Relaxed surfaces of W3Mn11N14 (C2)

Miller indices refer to the conventional cell with roughly a = 10.3 Å, b = 4.6 Å, c = 14.6 Å, beta = 98.1°. A slab's termination, or an adsorbate's site, needn't be the most stable one. Unless it was free, the lattice is the bulk crystal's, which may come from another functional.

A (001) slab (22 Mn, 28 N and 6 W atoms), relaxed in r2SCAN with the first 22 atoms held:
56
Lattice="4.5686 0 0 0 10.3212 0 0 0 28.7597" pbc="T T F"
N 1.142 2.591 12.026
N 3.427 7.752 12.026
Mn 0.016 1.077 12.509
Mn 2.3 6.238 12.509
N 3.484 4.694 13.153
N 1.199 9.854 13.153
Mn 2.275 3.071 13.527
Mn 4.559 8.231 13.527
N 3.369 1.47 14.137
N 1.085 6.631 14.137
W 2.288 0.008 14.611
W 0.004 5.169 14.611
N 1.097 3.705 15.085
N 3.381 8.865 15.085
Mn 0.001 2.108 15.678
Mn 2.285 7.268 15.678
N 1.209 0.492 16.077
N 3.493 5.653 16.077
Mn 2.289 4.097 16.708
Mn 0.005 9.258 16.708
N 3.493 2.541 17.339
N 1.209 7.702 17.339
Mn 2.572 1.232 7.571
Mn 0.288 6.392 7.571
N 1.104 4.627 8.062
N 3.388 9.788 8.062
Mn 0.009 3.011 8.591
Mn 2.293 8.171 8.591
N 1.077 1.435 8.854
N 3.361 6.595 8.854
W 2.23 5.159 9.427
W 4.514 10.319 9.427
N 3.329 3.713 9.944
N 1.045 8.874 9.944
Mn 2.262 2.101 10.505
Mn 4.546 7.262 10.505
N 3.468 0.49 10.914
N 1.184 5.651 10.914
Mn 0.015 4.095 11.562
Mn 2.299 9.256 11.562
Mn 2.268 0.945 17.736
Mn 4.552 6.106 17.736
N 1.062 4.514 18.325
N 3.347 9.674 18.325
W 4.552 3.06 18.811
W 2.267 8.221 18.811
N 1.116 1.604 19.333
N 3.401 6.765 19.333
Mn 4.541 0.022 19.916
Mn 2.257 5.182 19.916
N 3.4 3.516 20.186
N 1.116 8.677 20.186
Mn 2.395 2.011 20.714
Mn 0.111 7.172 20.715
N 3.273 0.772 21.237
N 0.989 5.932 21.237

A (001) slab (22 Mn, 28 N and 6 W atoms), relaxed in r2SCAN:
56
Lattice="4.5686 0 0 0 10.3212 0 0 0 29.2377" pbc="T T F"
Mn 2.549 6.316 7.749
N 3.535 4.683 7.968
N 1.202 9.503 8.191
Mn 2.436 3.078 8.523
Mn 4.559 8.142 8.69
N 3.217 1.396 8.97
N 1.12 6.612 8.99
W 0.012 5.122 9.455
W 2.221 10.238 9.487
N 1.033 3.61 9.902
N 3.402 8.843 10.083
Mn 4.464 2.002 10.451
Mn 2.369 7.208 10.594
N 3.502 5.536 10.945
N 1.114 0.431 10.971
Mn 2.278 4.007 11.546
Mn 0.037 9.236 11.65
N 3.393 2.494 12.019
N 1.158 7.733 12.051
Mn 2.245 1.026 12.542
Mn 0.035 6.234 12.504
N 1.168 4.662 13.121
N 3.45 9.838 13.204
Mn 4.521 3.043 13.515
Mn 2.257 8.228 13.594
N 3.357 6.599 14.093
N 1.061 1.465 14.174
W 2.262 5.151 14.583
W 4.546 0.005 14.657
N 3.345 3.691 15.066
N 1.072 8.879 15.146
Mn 4.541 7.249 15.645
Mn 2.236 2.113 15.725
N 1.166 5.64 16.036
N 3.452 0.494 16.119
Mn 4.529 4.13 16.698
Mn 2.319 9.244 16.735
N 1.109 2.662 17.221
N 3.442 7.744 17.188
Mn 2.322 6.241 17.589
Mn 4.562 1.149 17.694
N 3.398 4.725 18.269
N 1.217 9.941 18.295
Mn 0.085 8.269 18.646
Mn 2.179 3.154 18.789
N 1.117 6.634 19.156
N 3.318 1.546 19.337
W 2.297 0.034 19.785
W 4.505 5.24 19.753
N 3.405 8.865 20.249
N 0.933 3.76 20.27
Mn 2.275 7.335 20.549
Mn 0.152 2.078 20.717
N 3.486 5.974 21.049
N 1.251 0.473 21.272
Mn 0.264 9.162 21.491

A (10-1) slab (44 Mn, 56 N and 12 W atoms, net moment 2.7 μB), relaxed in r2SCAN with the first 65 atoms held:
112
Lattice="4.5686 0 0 0 16.6531 0 0 0 34.1043" pbc="T T F"
Mn 0.008 7.742 11.863
N 1.209 0.925 12.154
N 3.367 9.34 12.311
Mn 4.547 10.995 12.521
Mn 2.285 2.584 12.594
N 1.085 4.239 12.797
N 3.427 12.545 12.826
Mn 4.559 14.087 13.147
Mn 2.3 5.85 13.256
N 3.381 15.756 13.362
N 1.184 7.533 13.52
Mn 0.005 0.709 13.819
W 2.278 9.035 13.819
N 1.184 10.537 14.118
N 3.381 2.315 14.276
Mn 2.3 12.221 14.382
Mn 4.559 3.983 14.491
N 3.427 5.525 14.812
N 1.085 13.832 14.841
Mn 2.285 15.487 15.044
Mn 4.547 7.076 15.118
N 3.367 8.731 15.328
N 1.209 0.493 15.484
W 2.288 2.007 15.784
Mn 0.008 10.329 15.776
N 3.484 12.021 16.043
N 1.199 3.51 16.088
W 0.004 13.524 16.347
Mn 2.292 5.202 16.355
N 3.493 15.039 16.647
N 1.083 6.801 16.803
Mn 2.262 8.456 17.013
Mn 0.001 0.045 17.087
N 3.369 1.7 17.29
N 1.142 10.006 17.319
Mn 2.275 11.548 17.64
Mn 0.016 3.311 17.749
N 1.097 13.217 17.855
N 3.469 4.994 18.013
W 4.562 6.496 18.312
Mn 2.289 14.823 18.312
N 3.469 7.998 18.611
N 1.097 16.428 18.769
Mn 0.016 9.682 18.875
Mn 2.275 1.444 18.984
N 1.142 2.986 19.305
N 3.369 11.292 19.334
Mn 0.001 12.947 19.537
Mn 2.262 4.536 19.611
N 1.083 6.192 19.82
N 3.493 14.606 19.977
Mn 2.292 7.79 20.268
W 0.004 16.121 20.277
N 1.199 9.482 20.536
N 3.484 0.971 20.58
Mn 0.008 2.663 20.848
W 2.288 10.985 20.84
N 1.209 12.5 21.14
N 3.367 4.261 21.296
Mn 4.547 5.917 21.506
Mn 2.285 14.159 21.579
N 3.427 7.467 21.812
N 1.085 15.814 21.783
Mn 4.559 9.009 22.133
Mn 2.3 0.771 22.242
Mn 2.178 10.419 7.708
N 1.014 11.94 7.791
Mn 2.083 13.633 8.216
N 1.207 15.29 8.307
Mn 2.059 0.034 8.941
N 1.235 1.586 8.902
N 3.488 10.104 9.042
W 4.534 11.612 9.315
Mn 2.166 3.111 9.478
N 3.468 13.15 9.605
N 1.155 4.814 9.822
Mn 0.014 14.813 9.823
Mn 2.094 6.499 10.24
N 1.32 8.113 10.349
N 3.339 16.395 10.311
Mn 0.041 1.378 10.47
Mn 2.279 9.649 10.69
N 1.061 11.273 10.825
N 3.523 3.002 10.966
W 0.024 4.532 11.269
Mn 2.271 12.872 11.303
N 3.491 6.06 11.542
N 1.185 14.577 11.552
W 2.272 16.064 11.87
N 3.353 10.702 22.361
N 1.191 2.448 22.549
W 2.299 3.979 22.819
Mn 4.56 12.297 22.784
N 1.278 5.537 23.111
N 3.368 13.917 23.26
Mn 2.404 7.206 23.439
Mn 4.568 15.547 23.409
N 3.595 0.428 23.771
N 1.118 8.75 23.805
Mn 4.389 2.021 23.861
Mn 2.312 10.35 24.105
N 3.429 3.665 24.266
N 1.226 12.031 24.454
Mn 4.467 5.355 24.577
W 2.259 13.583 24.769
W 4.28 8.495 25.039
N 1.209 15.088 25.037
N 3.456 6.862 25.191
N 3.429 9.965 25.752
Mn 4.407 11.613 25.881
N 3.309 13.295 26.294
Mn 4.452 14.833 26.371

A (100) slab (44 Mn, 56 N and 12 W atoms), relaxed in r2SCAN with the first 64 atoms held:
112
Lattice="4.5686 0 0 0 14.6529 0 0 0 34.513" pbc="T T F"
Mn 0.001 7.346 11.715
N 1.085 10.987 11.731
N 1.142 3.662 11.767
Mn 4.547 14.65 11.825
Mn 2.262 2.25 12.476
N 3.427 13.238 12.534
N 3.369 5.914 12.57
Mn 2.285 9.555 12.586
Mn 0.016 4.36 13.195
Mn 4.559 11.823 13.226
N 1.083 0.814 13.325
N 1.209 7.975 13.256
W 2.288 6.594 13.948
N 3.469 2.868 14.019
Mn 2.292 13.929 13.951
N 3.381 10.374 14.08
N 1.199 5.221 14.629
W 4.562 1.498 14.704
Mn 0.005 8.825 14.704
N 1.199 12.429 14.778
N 3.381 7.276 15.327
N 3.469 0.129 15.388
Mn 2.292 3.72 15.456
W 2.288 11.056 15.46
N 1.083 2.183 16.082
Mn 4.559 5.826 16.181
N 1.209 9.675 16.151
Mn 0.016 13.29 16.212
Mn 2.285 8.095 16.821
N 3.369 11.736 16.837
Mn 2.262 0.747 16.931
N 3.427 4.411 16.873
Mn 4.547 2.999 17.582
N 1.142 13.988 17.64
N 1.085 6.663 17.676
Mn 0.001 10.304 17.692
Mn 2.3 5.109 18.301
Mn 2.275 12.573 18.332
N 3.367 1.563 18.431
N 3.493 8.724 18.362
Mn 0.008 0.026 19.057
N 1.184 3.617 19.125
W 0.004 7.343 19.053
N 1.097 11.123 19.186
N 3.484 5.97 19.735
W 2.278 2.248 19.809
Mn 2.289 9.574 19.809
N 3.484 13.178 19.884
N 1.097 8.025 20.433
N 1.184 0.878 20.494
Mn 0.008 4.469 20.562
W 0.004 11.805 20.565
N 3.367 2.932 21.188
Mn 2.275 6.575 21.287
N 3.493 10.424 21.257
Mn 2.3 14.039 21.318
Mn 0.001 8.844 21.927
N 1.085 12.485 21.943
Mn 4.547 1.496 22.037
N 1.142 5.16 21.979
N 3.427 0.084 22.746
Mn 2.262 3.748 22.688
N 3.369 7.412 22.782
Mn 2.285 11.053 22.798
N 0.533 4.349 7.607
N 1.376 12.099 7.64
Mn 4.339 2.326 7.72
Mn 4.256 8.824 7.733
N 3.481 7.113 8.029
N 3.563 0.439 8.197
Mn 2.155 3.659 8.476
Mn 2.133 11.036 8.519
Mn 0.04 13.309 8.686
W 4.441 5.683 8.767
N 1.061 9.562 8.92
N 1.182 2.142 9.084
Mn 2.283 7.966 9.484
W 2.381 0.79 9.576
N 3.487 11.732 9.634
N 3.315 4.582 9.772
N 1 6.497 10.099
N 1.253 14.05 10.207
W 0.004 10.346 10.349
Mn 4.457 3.015 10.474
N 3.49 8.937 10.979
N 3.381 1.428 11.054
Mn 2.294 12.575 11.085
Mn 2.098 5.218 11.196
Mn 4.382 13.181 23.317
Mn 0.01 5.824 23.428
N 1.096 2.318 23.459
N 1.205 9.461 23.534
Mn 2.173 0.731 24.039
W 2.288 8.053 24.164
N 3.537 4.349 24.306
N 3.284 11.902 24.414
N 1.031 13.817 24.741
W 0.097 2.956 24.937
N 1.203 6.667 24.879
Mn 4.567 10.433 25.029
N 3.467 1.604 25.429
N 3.346 8.837 25.593
W 2.156 12.716 25.746
Mn 2.324 5.09 25.827
Mn 4.439 0.087 26.037
Mn 4.418 7.363 25.994
N 1.279 3.307 26.316
N 1.197 11.286 26.484
Mn 2.055 1.42 26.793
Mn 1.972 9.575 26.78
N 3.661 6.3 26.873
N 2.817 14.05 26.906

A (101) slab (44 Mn, 56 N and 12 W atoms), relaxed in r2SCAN with the first 52 atoms held:
112
Lattice="4.5686 0 0 0 19.1088 0 0 0 31.055" pbc="T T F"
Mn 2.285 13.431 11.835
N 1.097 17.254 12.215
N 3.469 7.516 12.259
Mn 2.3 1.75 12.459
Mn 4.559 11.171 12.506
N 1.083 5.409 12.771
N 3.493 14.786 12.801
Mn 2.292 9.004 13.018
W 0.004 18.568 13.017
N 3.427 3.102 13.293
N 1.085 12.677 13.322
W 4.562 6.724 13.57
Mn 2.289 16.278 13.57
N 1.085 0.77 13.818
N 3.427 10.345 13.847
Mn 2.292 4.444 14.121
W 0.004 13.989 14.123
N 3.493 17.77 14.339
N 1.083 8.039 14.369
Mn 4.559 2.276 14.634
Mn 2.3 11.698 14.681
N 3.469 5.932 14.881
N 1.097 15.302 14.925
Mn 4.547 9.531 15.201
Mn 2.285 0.017 15.305
N 3.484 13.192 15.433
N 1.199 3.617 15.622
Mn 0.001 16.793 15.75
Mn 2.262 7.279 15.854
N 3.381 1.507 16.13
N 1.184 10.877 16.174
Mn 0.016 5.111 16.374
Mn 2.275 14.533 16.421
N 3.367 8.771 16.686
N 1.209 18.148 16.716
W 2.288 2.821 16.932
Mn 0.008 12.366 16.934
N 1.142 6.464 17.208
N 3.369 16.039 17.237
Mn 0.005 0.531 17.485
W 2.278 10.086 17.485
N 3.369 4.132 17.733
N 1.142 13.707 17.762
Mn 0.008 7.806 18.037
W 2.288 17.351 18.038
N 1.209 2.024 18.254
N 3.367 11.401 18.284
Mn 2.275 5.638 18.549
Mn 0.016 15.06 18.596
N 1.184 9.294 18.796
N 3.381 18.664 18.84
Mn 0.001 3.378 19.22
Mn 0.16 2.548 7.709
N 1.305 16.141 7.92
Mn 0.298 9.874 8.13
N 1.261 4.033 8.259
N 3.388 13.943 8.463
Mn 2.192 8.023 8.85
Mn 0.235 17.308 8.767
N 3.354 1.947 8.875
N 1.162 11.433 8.969
Mn 0.108 5.478 9.148
W 2.342 15.233 9.149
N 0.976 18.792 9.292
N 3.412 9.38 9.365
W 2.313 3.283 9.617
Mn 0.01 12.98 9.559
N 1.098 6.957 9.85
N 3.493 16.583 9.95
W 2.294 10.701 10.215
Mn 0.001 0.997 10.261
N 3.358 4.648 10.422
N 1.187 14.373 10.434
Mn 2.249 18.041 10.661
Mn 0.011 8.352 10.796
N 1.201 2.509 10.943
N 3.429 11.999 10.976
Mn 2.279 6.152 11.253
Mn 0.055 15.724 11.42
N 1.233 9.857 11.527
N 3.447 0.235 11.716
Mn 0.005 3.889 11.93
Mn 2.29 12.921 19.125
N 1.163 16.574 19.339
N 3.517 6.953 19.528
Mn 2.339 1.085 19.635
Mn 4.563 10.658 19.802
N 1.144 4.81 20.079
N 3.485 14.301 20.112
Mn 2.295 8.457 20.259
Mn 4.534 17.877 20.393
N 3.471 2.436 20.621
N 1.073 12.162 20.633
W 0.009 6.108 20.84
Mn 2.286 15.813 20.794
N 1.208 0.226 21.106
N 3.382 9.853 21.205
W 0.028 13.527 21.438
Mn 2.294 3.829 21.497
N 1.128 7.429 21.69
N 3.261 17.126 21.763
W 0.058 1.577 21.906
Mn 2.392 11.331 21.907
N 3.446 5.377 22.086
Mn 4.476 8.786 22.205
N 1.07 14.863 22.18
Mn 2.519 18.61 22.288
N 1.103 2.866 22.592
N 3.545 12.776 22.796
Mn 2.582 6.936 22.926
N 3.589 0.669 23.135
Mn 2.444 14.261 23.345
